Relaxed structures from a DFT study of the aqueous cleavage of the Y-O bond of YF2(H2O)-OY(OH)2(H2O) (a cluster model of Y2O3) by F⁻; 3 further explicit waters

They can include metastable forms and fragments. Learned potentials proposed many of the starting structures.

The reactants' complex (3 F, 12 H, 8 O and 2 Y atoms, charge -1, singlet), relaxed in B3LYP-D4 in a continuum of water:
25
pbc="F F F"
O 1.94 1.149 -0.905
Y -0.166 1.727 -0.757
O 0.444 2.608 1.357
O -1.06 3.479 -1.612
O -1.348 0.287 0.476
Y -0.19 -1.259 1.765
O -1.316 -2.779 0.218
F 0.92 -2.89 2.61
F -1.811 -1.449 3.143
F -0.207 -2.161 -1.999
O 1.414 -1.326 -0.076
O -0.767 0.248 -2.512
O 0.899 0.474 2.646
H 2.445 1.168 -1.729
H -0.231 3.118 1.83
H -2.175 -0.041 0.097
H -0.678 4.188 -2.145
H -0.947 -2.618 -0.704
H -1.229 -3.73 0.383
H 0.922 -1.686 -0.858
H 1.723 -0.419 -0.378
H -0.551 -0.732 -2.356
H -0.494 0.453 -3.419
H 1.806 0.414 2.975
H 0.656 1.777 1.95

The products' complex (3 F, 12 H, 8 O and 2 Y atoms, charge -1, singlet), relaxed in B3LYP-D4 in a continuum of water:
25
pbc="F F F"
O 2.416 0.33 0.961
Y 0.652 -0.188 2.146
O -0.462 1.669 1.886
O 1.088 -0.765 4.125
O -0.431 -1.759 1.014
Y -0.229 0.645 -2.409
O -1.524 1.246 -0.461
F 0.946 0.059 -4.086
F -0.695 2.555 -3.219
F -1.962 -0.574 -2.818
O 0.58 -1.38 -1.365
O -2.782 -1.268 -0.299
O 1.625 1.483 -1.189
H 3.218 -0.199 0.854
H -1.055 2.096 2.518
H -0.383 -2.682 1.301
H 1.311 -0.988 5.033
H -1.12 1.478 0.438
H -2.138 0.503 -0.272
H 0.198 -1.588 -0.448
H 1.542 -1.417 -1.256
H -2.529 -1.198 -1.246
H -1.947 -1.519 0.176
H 1.975 1.024 -0.339
H 1.704 2.437 -1.043

An intermediate (3 F, 12 H, 8 O and 2 Y atoms, charge -1, singlet), relaxed in B3LYP-D4 in a continuum of water:
25
pbc="F F F"
O -3.055 -0.681 -2.224
Y -1.366 -0.372 -0.913
O -0.608 -2.448 -0.692
O -1.643 2.05 -1.307
O 0.744 0.27 -1.303
Y 2.378 0.032 0.318
O -1.652 0.074 1.24
F 1.996 2.056 0.98
F 3.801 -0.667 1.767
F 3.906 0.436 -1.115
O 0.75 -0.511 2.055
O -0.628 2.62 1.135
O 1.917 -2.249 -0.275
H -3.263 -0.304 -3.088
H -0.858 -3.179 -1.273
H -1.269 2.452 -0.476
H -2.558 2.365 -1.365
H -2.397 -0.16 1.81
H 0.912 -2.398 -0.449
H 0.345 2.453 1.093
H 0.776 -1.436 2.34
H 0.829 1.11 -1.777
H -0.218 -0.321 1.82
H -1.023 1.733 1.334
H 2.186 -2.926 0.364

An intermediate (3 F, 12 H, 8 O and 2 Y atoms, charge -1, singlet), relaxed in B3LYP-D4 in a continuum of water:
25
pbc="F F F"
O -0.797 2.519 -2.284
Y 0.266 0.676 -1.84
O 1.438 0.525 -3.602
O 1.929 0.816 -0.327
O -0.954 0.763 0.398
Y -0.712 -1.114 2.106
O -0.939 -1.184 -1.962
F -0.386 -2.859 3.249
F 0.327 0.321 3.339
F -2.682 -0.656 2.748
O -1.502 -2.311 0.224
O 0.833 2.319 1.606
O 1.389 -1.34 0.982
H -1.452 2.898 -1.683
H 1.979 0.472 -4.394
H -1.879 1.038 0.289
H 2.844 0.899 -0.631
H -0.819 -1.803 -2.695
H 1.685 -0.508 0.466
H 0.769 1.686 2.358
H -1.297 -1.881 -0.705
H -0.48 1.524 0.842
H -2.436 -2.567 0.213
H 1.4 1.846 0.936
H 1.478 -2.082 0.366

A reactant or product on its own (2 F, 6 H, 5 O and 2 Y atoms, singlet), relaxed in B3LYP-D4 in a continuum of water:
15
pbc="F F F"
O -1.307 -0.184 2.841
Y 0.202 -0.568 1.391
O 1.516 -2.129 1.977
O 1.244 1.373 0.673
O -0.793 -1.107 -0.535
Y -0.757 0.159 -2.373
O 0.264 1.927 -1.601
F -2.675 0.58 -3.107
F 0.43 -0.724 -3.862
H -1.448 -0.585 3.709
H 1.535 -2.689 2.763
H -1.217 -1.977 -0.599
H 2.211 1.433 0.646
H 0.887 1.665 -0.259
H -0.092 2.825 -1.662

A reactant or product on its own (3 F, 2 H, 1 O and 1 Y atoms, singlet), relaxed in B3LYP-D4 in a continuum of water:
7
pbc="F F F"
O 0.653 0.279 -1.345
Y -0.233 -0.194 0.783
F 0.98 0.548 2.304
F -0.418 -2.255 1.007
F -2.123 0.651 1.02
H 0.776 1.195 -1.643
H 0.365 -0.224 -2.125
